Relaxed structures: P63/mmc TlInS2(0001) on P4mm PbTiO3(100)

6 cells of TlInS2(0001) on 5 of PbTiO3(100), with [2-1-10] along [010]; the film is strained by +3.5% and +1.4% in the plane and −1.7% along its normal. The learned potential PET-MAD placed the film on the substrate, for up to three pairs of terminations. DFT then relaxed up to 6 Å on each side of the interface, with the rest of the substrate held and the rest of the film rigid, and the same atoms of each slab alone.

The interface (18 In, 75 O, 25 Pb, 36 S, 25 Ti and 18 Tl atoms), relaxed in r2SCAN+rVV10:
197
Lattice="3.8953 0 0 0 20.6647 0 0 0 56" pbc="T T F"
O 1.945 2.581 7.269
Pb 0.01 3.959 7.281
O 1.945 6.714 7.269
Pb 0.01 8.092 7.281
O 1.945 10.847 7.269
Pb 0.01 12.225 7.281
O 1.945 14.98 7.269
Pb 0.01 16.358 7.281
O 1.945 19.113 7.269
Pb 0.01 20.491 7.281
O 1.941 0.439 9.13
Ti 1.952 2.214 9.117
O 3.893 2.579 9.149
O 1.941 4.572 9.13
Ti 1.952 6.347 9.117
O 3.893 6.712 9.149
O 1.941 8.704 9.13
Ti 1.952 10.479 9.117
O 3.893 10.844 9.149
O 1.941 12.838 9.13
Ti 1.952 14.613 9.117
O 3.893 14.977 9.149
O 1.941 16.97 9.13
Ti 1.952 18.745 9.117
O 3.893 19.11 9.149
O 1.944 2.558 11.121
Pb 0.008 4.118 11.145
O 1.944 6.691 11.121
Pb 0.008 8.251 11.145
O 1.944 10.824 11.121
Pb 0.008 12.384 11.145
O 1.944 14.957 11.121
Pb 0.008 16.517 11.145
O 1.944 19.09 11.121
Pb 0.008 20.65 11.145
O 1.948 0.443 13.055
Ti 1.948 2.231 13.055
O 0 2.542 13.055
O 1.948 4.576 13.055
Ti 1.948 6.364 13.055
O 0 6.676 13.055
O 1.948 8.709 13.055
Ti 1.948 10.496 13.055
O 0 10.808 13.055
O 1.948 12.842 13.055
Ti 1.948 14.629 13.055
O 0 14.941 13.055
O 1.948 16.975 13.055
Ti 1.948 18.762 13.055
O 0 19.074 13.055
Pb 0 0.016 15.003
O 1.948 2.542 15.003
Pb 0 4.149 15.003
O 1.948 6.676 15.003
Pb 0 8.282 15.003
O 1.948 10.808 15.003
Pb 0 12.415 15.003
O 1.948 14.941 15.003
Pb 0 16.548 15.003
O 1.948 19.074 15.003
O 1.948 0.443 16.951
Ti 1.948 2.231 16.951
O 0 2.542 16.951
O 1.948 4.576 16.951
Ti 1.948 6.364 16.951
O 0 6.676 16.951
O 1.948 8.709 16.951
Ti 1.948 10.496 16.951
O 0 10.808 16.951
O 1.948 12.842 16.951
Ti 1.948 14.629 16.951
O 0 14.941 16.951
O 1.948 16.975 16.951
Ti 1.948 18.762 16.951
O 0 19.074 16.951
Pb 0 0.016 18.898
O 1.948 2.542 18.898
Pb 0 4.149 18.898
O 1.948 6.676 18.898
Pb 0 8.282 18.898
O 1.948 10.808 18.898
Pb 0 12.415 18.898
O 1.948 14.941 18.898
Pb 0 16.548 18.898
O 1.948 19.074 18.898
O 1.948 0.44 20.846
Ti 1.952 2.191 20.803
O 0.001 2.562 20.836
O 1.947 4.627 20.848
Ti 1.952 6.418 20.822
O 1.948 8.698 20.828
Ti 1.95 10.467 20.813
O 0.001 10.791 20.824
O 1.949 12.848 20.83
Ti 1.952 14.609 20.797
O 0 14.947 20.837
O 1.947 17.005 20.847
Ti 1.952 18.788 20.838
O 3.894 19.057 20.839
O 3.894 6.668 20.85
Pb 0.019 4.269 22.701
O 1.946 2.612 22.751
O 1.943 6.622 22.832
O 1.949 10.766 22.795
O 1.94 14.945 22.755
Pb 0.015 16.585 22.796
Pb 0.015 12.489 22.928
O 1.943 18.96 22.873
Pb 0.001 8.353 23.068
Pb 0.015 0.119 23.186
Ti 2.002 2.419 24.568
Ti 1.953 10.564 24.614
O 1.948 12.847 24.624
Ti 1.99 14.636 24.582
O 1.937 0.595 24.651
O 3.876 2.545 24.737
Ti 1.946 6.294 24.652
O 1.947 8.786 24.711
O 3.882 14.858 24.708
Ti 1.95 18.638 24.664
O 1.932 4.547 24.765
O 3.889 6.636 24.802
O 0.002 10.811 24.787
O 1.942 16.899 24.755
O 3.892 19.034 24.906
Tl 1.931 0.209 27.512
Tl 1.936 7.296 27.496
Tl 1.919 14.339 27.569
S 3.885 6.059 29.346
S 1.937 9.428 29.316
S 3.884 13.018 29.305
S 1.937 2.548 29.372
S 1.935 16.39 29.492
S 3.882 19.796 29.462
In 1.934 11.785 30.728
In 3.884 1.485 30.78
In 1.937 4.867 30.755
In 3.884 8.337 30.754
In 3.882 15.268 30.845
In 1.935 18.699 30.884
S 3.882 10.676 32.099
S 3.884 3.793 32.183
S 1.937 7.197 32.19
S 1.936 14.035 32.205
S 1.936 0.334 32.255
S 3.883 17.553 32.284
Tl 1.936 2.606 34.429
Tl 3.884 6.05 34.429
Tl 1.936 9.494 34.429
Tl 3.884 12.938 34.429
Tl 1.936 16.382 34.429
Tl 3.884 19.826 34.429
S 1.937 0.33 36.667
S 3.884 3.774 36.667
S 1.937 7.218 36.667
S 3.884 10.662 36.667
S 1.937 14.106 36.667
S 3.884 17.551 36.667
In 3.882 1.469 38.082
In 1.935 4.913 38.082
In 3.882 8.358 38.082
In 1.935 11.802 38.082
In 3.882 15.246 38.082
In 1.935 18.69 38.082
S 1.933 2.611 39.495
S 3.881 6.055 39.495
S 1.933 9.499 39.495
S 3.881 12.943 39.495
S 1.933 16.387 39.495
S 3.881 19.831 39.495
Tl 1.937 0.337 41.737
Tl 3.885 3.781 41.737
Tl 1.937 7.226 41.737
Tl 3.885 10.67 41.737
Tl 1.937 14.114 41.737
Tl 3.885 17.558 41.737
S 1.933 2.59 43.978
S 3.88 6.087 43.971
S 1.933 9.478 43.978
S 3.88 12.975 43.971
S 1.933 16.366 43.978
S 3.88 19.864 43.971
In 3.882 1.496 45.392
In 1.935 4.895 45.375
In 3.882 8.384 45.392
In 1.935 11.783 45.375
In 3.882 15.272 45.392
In 1.935 18.671 45.375
S 1.933 0.295 46.808
S 3.884 3.802 46.769
S 1.933 7.183 46.808
S 3.884 10.69 46.769
S 1.933 14.071 46.808
S 3.884 17.578 46.769
Tl 3.885 6.004 48.739
Tl 3.885 12.892 48.739
Tl 3.885 19.781 48.739

The strained slab of P63/mmc TlInS2(0001) alone (18 In, 36 S and 18 Tl atoms), relaxed in r2SCAN+rVV10:
72
Lattice="3.8953 0 0 0 20.6647 0 0 0 34.56" pbc="T T F"
Tl 1.938 0.374 6.698
Tl 1.939 7.263 6.697
Tl 1.939 14.151 6.698
S 3.886 6.077 8.54
S 3.886 12.965 8.54
S 3.886 19.853 8.54
S 1.938 2.568 8.594
S 1.939 9.457 8.594
S 1.938 16.345 8.594
In 3.886 1.477 9.986
In 1.939 4.885 9.978
In 3.886 8.366 9.986
In 1.939 11.773 9.978
In 3.886 15.254 9.986
In 1.938 18.661 9.978
S 1.938 0.287 11.396
S 3.886 3.788 11.386
S 1.939 7.176 11.396
S 3.887 10.677 11.386
S 1.938 14.063 11.396
S 3.886 17.565 11.386
Tl 1.939 2.597 13.627
Tl 3.887 6.041 13.627
Tl 1.939 9.485 13.627
Tl 3.887 12.929 13.627
Tl 1.939 16.373 13.627
Tl 3.887 19.817 13.627
S 1.94 0.321 15.865
S 3.888 3.765 15.865
S 1.94 7.209 15.865
S 3.888 10.653 15.865
S 1.94 14.097 15.865
S 3.888 17.541 15.865
In 3.886 1.46 17.28
In 1.938 4.904 17.28
In 3.886 8.348 17.28
In 1.938 11.793 17.28
In 3.886 15.237 17.28
In 1.938 18.681 17.28
S 1.937 2.602 18.693
S 3.884 6.046 18.693
S 1.937 9.49 18.693
S 3.884 12.934 18.693
S 1.937 16.378 18.693
S 3.884 19.822 18.693
Tl 1.94 0.328 20.935
Tl 3.888 3.772 20.935
Tl 1.94 7.217 20.935
Tl 3.888 10.661 20.935
Tl 1.94 14.105 20.935
Tl 3.888 17.549 20.935
S 1.937 2.581 23.176
S 3.884 6.078 23.169
S 1.937 9.469 23.176
S 3.884 12.966 23.169
S 1.937 16.357 23.176
S 3.884 19.855 23.169
In 3.886 1.486 24.59
In 1.939 4.886 24.573
In 3.886 8.375 24.59
In 1.939 11.774 24.573
In 3.886 15.263 24.59
In 1.939 18.662 24.573
S 1.937 0.286 26.006
S 3.887 3.793 25.967
S 1.937 7.174 26.006
S 3.887 10.681 25.967
S 1.937 14.062 26.006
S 3.887 17.569 25.967
Tl 3.889 5.995 27.937
Tl 3.889 12.883 27.937
Tl 3.889 19.771 27.937

The interface (18 In, 75 O, 25 Pb, 36 S, 25 Ti and 18 Tl atoms), relaxed in r2SCAN+rVV10:
197
Lattice="3.8953 0 0 0 20.6647 0 0 0 56" pbc="T T F"
O 0.003 2.51 7.166
O 0.003 6.643 7.166
O 0.003 10.776 7.166
O 0.003 14.909 7.166
O 0.003 19.042 7.166
O 1.948 0.468 7.277
O 1.948 4.601 7.277
O 1.948 8.734 7.277
O 1.948 12.867 7.277
O 1.948 16.999 7.277
Ti 1.946 2.236 7.355
Ti 1.946 6.369 7.355
Ti 1.946 10.502 7.355
Ti 1.946 14.635 7.355
Ti 1.946 18.768 7.355
Pb 0 0.076 9.02
Pb 0 4.209 9.02
Pb 0 8.342 9.02
Pb 0 12.475 9.02
Pb 0 16.608 9.02
O 1.948 2.512 9.165
O 1.948 6.645 9.165
O 1.948 10.778 9.165
O 1.948 14.911 9.165
O 1.948 19.044 9.165
O 1.946 0.462 11.13
O 0.001 2.549 11.128
O 1.946 4.594 11.13
O 0.001 6.682 11.128
O 1.946 8.727 11.13
O 0.001 10.815 11.128
O 1.946 12.86 11.13
O 0.001 14.948 11.128
O 1.946 16.993 11.13
O 0.001 19.081 11.128
Ti 1.941 2.227 11.15
Ti 1.941 6.36 11.15
Ti 1.941 10.492 11.15
Ti 1.941 14.626 11.15
Ti 1.941 18.758 11.15
Pb 0 0.016 13.064
O 1.948 2.542 13.064
Pb 0 4.149 13.064
O 1.948 6.676 13.064
Pb 0 8.282 13.064
O 1.948 10.808 13.064
Pb 0 12.415 13.064
O 1.948 14.941 13.064
Pb 0 16.548 13.064
O 1.948 19.074 13.064
O 1.948 0.443 15.011
Ti 1.948 2.231 15.011
O 0 2.542 15.011
O 1.948 4.576 15.011
Ti 1.948 6.364 15.011
O 0 6.676 15.011
O 1.948 8.709 15.011
Ti 1.948 10.496 15.011
O 0 10.808 15.011
O 1.948 12.842 15.011
Ti 1.948 14.629 15.011
O 0 14.941 15.011
O 1.948 16.975 15.011
Ti 1.948 18.762 15.011
O 0 19.074 15.011
Pb 0 0.016 16.959
O 1.948 2.542 16.959
Pb 0 4.149 16.959
O 1.948 6.676 16.959
Pb 0 8.282 16.959
O 1.948 10.808 16.959
Pb 0 12.415 16.959
O 1.948 14.941 16.959
Pb 0 16.548 16.959
O 1.948 19.074 16.959
O 1.948 0.443 18.907
Ti 1.948 2.231 18.907
O 0 2.542 18.907
O 1.948 4.576 18.907
Ti 1.948 6.364 18.907
O 0 6.676 18.907
O 1.948 8.709 18.907
Ti 1.948 10.496 18.907
O 0 10.808 18.907
O 1.948 12.842 18.907
Ti 1.948 14.629 18.907
O 0 14.941 18.907
O 1.948 16.975 18.907
Ti 1.948 18.762 18.907
O 0 19.074 18.907
O 1.958 2.554 20.833
Pb 0.013 4.125 20.81
O 1.948 6.691 20.847
Pb 0.005 8.262 20.823
O 1.947 10.809 20.841
Pb 0.004 12.383 20.818
O 1.953 14.964 20.841
Pb 0.009 16.537 20.82
O 1.946 19.073 20.85
Pb 3.895 20.648 20.825
O 1.963 0.42 22.836
Ti 1.971 2.203 22.826
O 0.02 2.554 22.776
O 1.943 4.574 22.816
Ti 1.96 6.36 22.843
O 0.003 6.71 22.829
Ti 1.953 10.464 22.844
O 0 10.838 22.799
O 1.946 12.837 22.821
Ti 1.965 14.623 22.828
O 0.011 14.968 22.805
O 3.892 19.111 22.83
O 1.946 8.684 22.854
O 1.935 16.967 22.855
Ti 1.947 18.751 22.863
Pb 0.089 3.987 24.621
Pb 0.034 12.286 24.631
O 1.978 2.573 24.665
O 1.948 6.677 24.714
Pb 0.019 8.054 24.745
O 1.939 10.85 24.679
O 1.966 14.948 24.69
Pb 0.062 16.32 24.712
O 1.934 19.119 24.718
Pb 3.88 20.532 24.698
Tl 2.304 18.065 27.532
Tl 2.267 4.342 27.624
Tl 2.362 11.074 27.616
S 0.378 3.096 29.428
S 0.415 16.847 29.424
S 2.356 20.262 29.436
S 2.368 6.505 29.503
S 0.448 9.942 29.467
S 2.373 13.373 29.471
In 0.412 19.151 30.843
In 2.344 1.889 30.853
In 0.41 5.385 30.888
In 2.373 8.793 30.912
In 0.43 12.292 30.868
In 2.364 15.679 30.851
S 0.406 0.797 32.252
S 2.352 4.189 32.278
S 0.42 7.685 32.313
S 2.384 11.095 32.289
S 0.423 14.587 32.282
S 2.369 17.985 32.265
Tl 0.433 3.065 34.516
Tl 2.38 6.509 34.516
Tl 0.433 9.954 34.516
Tl 2.38 13.398 34.516
Tl 0.433 16.842 34.516
Tl 2.38 20.286 34.516
S 0.434 0.789 36.755
S 2.381 4.234 36.755
S 0.434 7.678 36.755
S 2.381 11.122 36.755
S 0.434 14.566 36.755
S 2.381 18.01 36.755
In 2.379 1.929 38.169
In 0.432 5.373 38.169
In 2.379 8.817 38.169
In 0.432 12.261 38.169
In 2.379 15.705 38.169
In 0.432 19.149 38.169
S 0.43 3.07 39.583
S 2.378 6.514 39.583
S 0.43 9.958 39.583
S 2.378 13.402 39.583
S 0.43 16.847 39.583
S 2.378 20.291 39.583
Tl 0.434 0.797 41.824
Tl 2.381 4.241 41.824
Tl 0.434 7.685 41.824
Tl 2.381 11.129 41.824
Tl 0.434 14.573 41.824
Tl 2.381 18.017 41.824
S 0.429 3.103 44.059
S 2.378 6.494 44.065
S 0.429 9.991 44.059
S 2.378 13.382 44.065
S 0.429 16.879 44.059
S 2.378 20.27 44.065
In 2.38 1.91 45.463
In 0.432 5.399 45.48
In 2.38 8.799 45.463
In 0.432 12.287 45.48
In 2.38 15.687 45.463
In 0.432 19.175 45.48
S 0.433 0.817 46.856
S 2.378 4.198 46.895
S 0.433 7.706 46.856
S 2.378 11.087 46.895
S 0.433 14.594 46.856
S 2.378 17.975 46.895
Tl 0.434 3.019 48.826
Tl 0.434 9.908 48.826
Tl 0.434 16.796 48.826
